Relaxed structures: I4/mmm Ba3In2O6(001) on P4mm BaTiO3(110)

4 cells of Ba3In2O6(001) on 3 of BaTiO3(110), with [010] along [001]; the film is strained by +0.6% and −3.7% in the plane and +1.5% along its normal. The learned potential PET-MAD placed the film on the substrate, for up to three pairs of terminations. DFT then relaxed up to 6 Å on each side of the interface, with the rest of the substrate held and the rest of the film rigid, and the same atoms of each slab alone.

The interface (57 Ba, 24 In, 135 O and 21 Ti atoms), relaxed in r2SCAN+rVV10:
237
Lattice="4.0379 0 0 0 16.8694 0 0 0 67.2" pbc="T T F"
O 1.973 1.396 7.638
O 1.973 7.019 7.638
O 1.973 12.642 7.638
Ba 4.036 5.618 8.66
Ba 4.036 11.241 8.66
Ba 4.036 16.864 8.66
O 3.964 2.929 8.821
O 3.964 8.552 8.821
O 3.964 14.175 8.821
Ti 2.059 2.592 8.902
Ti 2.059 8.215 8.902
Ti 2.059 13.838 8.902
O 1.956 4.353 10.145
O 1.956 9.976 10.145
O 1.956 15.599 10.145
O 1.985 1.456 10.309
O 1.985 7.079 10.309
O 1.985 12.703 10.309
Ti 2.103 5.542 11.615
O 3.947 5.612 11.613
Ti 2.103 11.165 11.615
O 3.947 11.236 11.613
Ti 2.103 16.788 11.615
O 3.947 16.859 11.613
Ba 0.016 2.79 11.659
Ba 0.016 8.413 11.659
Ba 0.016 14.036 11.659
O 1.974 1.406 13.041
O 1.974 4.217 13.041
O 1.974 7.029 13.041
O 1.974 9.841 13.041
O 1.974 12.652 13.041
O 1.974 15.464 13.041
Ba 0.013 0 14.447
Ti 2.087 2.812 14.447
O 3.953 2.812 14.447
Ba 0.013 5.623 14.447
Ti 2.087 8.435 14.447
O 3.953 8.435 14.447
Ba 0.013 11.246 14.447
Ti 2.087 14.058 14.447
O 3.953 14.058 14.447
O 1.974 1.406 15.852
O 1.974 4.217 15.852
O 1.974 7.029 15.852
O 1.974 9.841 15.852
O 1.974 12.652 15.852
O 1.974 15.464 15.852
Ti 2.087 0 17.258
O 3.953 0 17.258
Ba 0.013 2.812 17.258
Ti 2.087 5.623 17.258
O 3.953 5.623 17.258
Ba 0.013 8.435 17.258
Ti 2.087 11.246 17.258
O 3.953 11.246 17.258
Ba 0.013 14.058 17.258
O 1.974 1.406 18.664
O 1.974 4.217 18.664
O 1.974 7.029 18.664
O 1.974 9.841 18.664
O 1.974 12.652 18.664
O 1.974 15.464 18.664
Ba 0.013 0 20.07
Ti 2.087 2.812 20.07
O 3.953 2.812 20.07
Ba 0.013 5.623 20.07
Ti 2.087 8.435 20.07
O 3.953 8.435 20.07
Ba 0.013 11.246 20.07
Ti 2.087 14.058 20.07
O 3.953 14.058 20.07
O 1.969 1.455 21.436
O 1.968 7.077 21.439
O 1.975 4.245 21.514
O 1.982 9.875 21.521
O 1.969 12.676 21.471
O 1.972 15.463 21.521
Ba 0.014 2.807 22.795
Ba 0.015 8.445 22.837
O 3.934 0.015 22.882
Ti 2.117 5.593 22.9
O 3.936 5.652 22.87
Ti 2.106 11.221 22.885
O 3.945 11.288 22.922
Ba 0.015 14.101 22.886
Ti 2.107 16.8 22.952
O 1.988 7.16 24.14
O 1.972 1.498 24.172
O 1.991 12.764 24.231
O 1.938 4.46 24.426
O 1.948 10.039 24.41
O 1.942 15.651 24.432
Ti 2.078 2.761 25.432
O 3.953 2.965 25.529
Ti 2.082 8.298 25.51
O 3.95 8.57 25.602
Ti 2.074 13.919 25.616
O 3.941 14.251 25.738
Ba 4.03 11.281 25.856
Ba 4.024 0.223 26.238
Ba 4.019 5.617 26.174
O 1.947 1.791 26.924
O 1.962 7.122 26.853
O 1.962 12.704 26.916
O 4.005 4.97 28.818
O 3.998 0.234 28.888
O 4.007 9.432 29.057
Ba 1.992 2.773 29.286
O 4.002 13.328 29.277
Ba 1.993 7.258 29.376
Ba 1.989 11.411 29.41
Ba 1.988 15.185 29.409
In 4.011 4.947 30.92
In 4.008 0.616 30.951
In 4.01 9.223 31.126
O 4.011 2.785 31.152
O 4.012 7.053 31.317
In 4.008 13.346 31.33
O 1.989 0.744 31.515
O 1.992 4.9 31.561
O 4.01 11.261 31.634
O 4.01 15.464 31.568
O 1.991 9.114 31.664
O 1.989 13.377 31.762
Ba 1.992 2.808 33.285
Ba 1.992 7.015 33.328
Ba 1.991 11.229 33.422
Ba 1.991 15.51 33.388
O 1.992 0.707 35.094
O 1.992 4.924 35.094
O 1.992 9.142 35.094
O 1.992 13.359 35.094
O 4.011 2.816 35.261
O 4.011 7.033 35.261
O 4.011 11.25 35.261
O 4.011 15.467 35.261
In 4.011 0.707 35.601
In 4.011 4.924 35.601
In 4.011 9.141 35.601
In 4.011 13.359 35.601
Ba 1.992 2.815 37.367
Ba 1.992 7.032 37.367
Ba 1.992 11.25 37.367
Ba 1.992 15.467 37.367
O 4.01 0.706 37.695
O 4.01 4.924 37.695
O 4.01 9.141 37.695
O 4.01 13.358 37.695
O 1.992 2.815 39.941
O 1.992 7.033 39.941
O 1.992 11.25 39.941
O 1.992 15.467 39.941
Ba 4.011 0.707 40.269
Ba 4.011 4.924 40.269
Ba 4.011 9.141 40.269
Ba 4.011 13.359 40.269
In 1.992 2.815 42.035
In 1.992 7.033 42.035
In 1.992 11.25 42.035
In 1.992 15.467 42.035
O 1.992 0.707 42.376
O 1.992 4.924 42.376
O 1.992 9.142 42.376
O 1.992 13.359 42.376
O 4.011 2.816 42.542
O 4.011 7.033 42.542
O 4.011 11.25 42.542
O 4.011 15.468 42.542
Ba 4.011 0.707 44.284
Ba 4.011 4.924 44.284
Ba 4.011 9.142 44.284
Ba 4.011 13.359 44.284
O 4.011 2.816 46.026
O 4.011 7.033 46.026
O 4.011 11.25 46.026
O 4.011 15.468 46.026
O 1.992 0.707 46.193
O 1.992 4.924 46.193
O 1.992 9.142 46.193
O 1.992 13.359 46.193
In 1.992 2.815 46.533
In 1.992 7.033 46.533
In 1.992 11.25 46.533
In 1.992 15.467 46.533
Ba 4.011 0.706 48.299
Ba 4.011 4.924 48.299
Ba 4.011 9.141 48.299
Ba 4.011 13.358 48.299
O 1.991 2.815 48.627
O 1.991 7.032 48.627
O 1.991 11.25 48.627
O 1.991 15.467 48.627
O 4.011 0.707 50.873
O 4.011 4.924 50.873
O 4.011 9.141 50.873
O 4.011 13.359 50.873
Ba 1.992 2.815 51.201
Ba 1.992 7.033 51.201
Ba 1.992 11.25 51.201
Ba 1.992 15.467 51.201
In 4.011 0.707 52.967
In 4.011 4.924 52.967
In 4.011 9.142 52.967
In 4.011 13.359 52.967
O 4.011 2.816 53.308
O 4.011 7.033 53.308
O 4.011 11.25 53.308
O 4.011 15.468 53.308
O 1.992 0.707 53.474
O 1.992 4.924 53.474
O 1.992 9.142 53.474
O 1.992 13.359 53.474
Ba 1.992 2.815 55.221
Ba 1.992 7.032 55.221
Ba 1.992 11.25 55.221
Ba 1.992 15.467 55.221
O 1.991 0.706 56.931
O 1.991 4.923 56.931
O 1.991 9.14 56.931
O 1.991 13.358 56.931
O 4.011 2.814 57.166
O 4.011 7.032 57.166
O 4.011 11.249 57.166
O 4.011 15.467 57.166
In 4.011 0.707 57.479
In 4.011 4.924 57.479
In 4.011 9.142 57.479
In 4.011 13.359 57.479
Ba 1.993 2.812 59.249
Ba 1.993 7.029 59.249
Ba 1.993 11.246 59.249
Ba 1.993 15.464 59.249
O 4.007 0.71 59.548
O 4.007 4.927 59.548
O 4.007 9.144 59.548
O 4.007 13.362 59.548

The strained slab of I4/mmm Ba3In2O6(001) alone (36 Ba, 24 In and 72 O atoms), relaxed in r2SCAN+rVV10:
132
Lattice="4.0379 0 0 0 16.8694 0 0 0 44.8" pbc="T T F"
O 4.011 0.703 7.136
O 4.011 4.92 7.136
O 4.011 9.137 7.136
O 4.011 13.355 7.136
Ba 1.996 2.809 7.432
Ba 1.996 7.027 7.432
Ba 1.996 11.244 7.432
Ba 1.996 15.461 7.432
In 4.015 0.703 9.205
In 4.015 4.92 9.205
In 4.015 9.138 9.205
In 4.015 13.355 9.205
O 4.015 2.811 9.51
O 4.015 7.028 9.51
O 4.015 11.246 9.51
O 4.015 15.463 9.51
O 1.996 0.701 9.756
O 1.996 4.918 9.756
O 1.996 9.136 9.756
O 1.996 13.353 9.756
Ba 1.996 2.811 11.463
Ba 1.996 7.028 11.463
Ba 1.996 11.245 11.463
Ba 1.996 15.463 11.463
O 1.995 0.702 13.21
O 1.995 4.92 13.21
O 1.995 9.137 13.21
O 1.995 13.354 13.21
O 4.014 2.811 13.378
O 4.014 7.028 13.378
O 4.014 11.246 13.378
O 4.014 15.463 13.378
In 4.014 0.702 13.717
In 4.014 4.92 13.717
In 4.014 9.137 13.717
In 4.014 13.354 13.717
Ba 1.995 2.811 15.484
Ba 1.995 7.028 15.484
Ba 1.995 11.245 15.484
Ba 1.995 15.463 15.484
O 4.013 0.702 15.811
O 4.013 4.919 15.811
O 4.013 9.136 15.811
O 4.013 13.354 15.811
O 1.995 2.811 18.058
O 1.995 7.028 18.058
O 1.995 11.245 18.058
O 1.995 15.463 18.058
Ba 4.014 0.702 18.386
Ba 4.014 4.92 18.386
Ba 4.014 9.137 18.386
Ba 4.014 13.354 18.386
In 1.995 2.811 20.152
In 1.995 7.028 20.152
In 1.995 11.246 20.152
In 1.995 15.463 20.152
O 1.995 0.702 20.493
O 1.995 4.92 20.493
O 1.995 9.137 20.493
O 1.995 13.354 20.493
O 4.014 2.811 20.659
O 4.014 7.028 20.659
O 4.014 11.246 20.659
O 4.014 15.463 20.659
Ba 4.014 0.702 22.401
Ba 4.014 4.92 22.401
Ba 4.014 9.137 22.401
Ba 4.014 13.354 22.401
O 4.014 2.811 24.142
O 4.014 7.028 24.142
O 4.014 11.246 24.142
O 4.014 15.463 24.142
O 1.995 0.702 24.309
O 1.995 4.92 24.309
O 1.995 9.137 24.309
O 1.995 13.354 24.309
In 1.995 2.811 24.649
In 1.995 7.028 24.649
In 1.995 11.245 24.649
In 1.995 15.463 24.649
Ba 4.014 0.702 26.416
Ba 4.014 4.919 26.416
Ba 4.014 9.136 26.416
Ba 4.014 13.354 26.416
O 1.994 2.81 26.743
O 1.994 7.028 26.743
O 1.994 11.245 26.743
O 1.994 15.463 26.743
O 4.014 0.702 28.99
O 4.014 4.92 28.99
O 4.014 9.137 28.99
O 4.014 13.354 28.99
Ba 1.995 2.811 29.317
Ba 1.995 7.028 29.317
Ba 1.995 11.245 29.317
Ba 1.995 15.463 29.317
In 4.014 0.702 31.084
In 4.014 4.92 31.084
In 4.014 9.137 31.084
In 4.014 13.354 31.084
O 4.014 2.811 31.425
O 4.014 7.028 31.425
O 4.014 11.246 31.425
O 4.014 15.463 31.425
O 1.995 0.702 31.59
O 1.995 4.92 31.59
O 1.995 9.137 31.59
O 1.995 13.354 31.59
Ba 1.995 2.81 33.338
Ba 1.995 7.028 33.338
Ba 1.995 11.245 33.338
Ba 1.995 15.463 33.338
O 1.995 0.701 35.048
O 1.995 4.919 35.048
O 1.995 9.136 35.048
O 1.995 13.353 35.048
O 4.014 2.81 35.282
O 4.014 7.027 35.282
O 4.014 11.245 35.282
O 4.014 15.462 35.282
In 4.014 0.702 35.595
In 4.014 4.92 35.595
In 4.014 9.137 35.595
In 4.014 13.354 35.595
Ba 1.997 2.807 37.365
Ba 1.997 7.024 37.365
Ba 1.997 11.242 37.365
Ba 1.997 15.459 37.365
O 4.01 0.705 37.664
O 4.01 4.923 37.664
O 4.01 9.14 37.664
O 4.01 13.357 37.664
